Relaxed crystal structures

Ba2SiS4 (Ama2), relaxed in r2SCAN+rVV10:
{"group": "Ama2", "cell": {"a": 10.072, "b": 10.55, "c": 7.375}, "sites": [["Ba", "4a", 0, 0, 0], ["Ba", "4b", 0.25, 0.1797, 0.5518], ["Si", "4b", 0.25, 0.2806, 0.0367], ["S", "8c", 0.0751, 0.294, 0.8743], ["S", "4b", 0.25, 0.0996, 0.1653], ["S", "4b", 0.25, 0.4169, 0.2532]]}
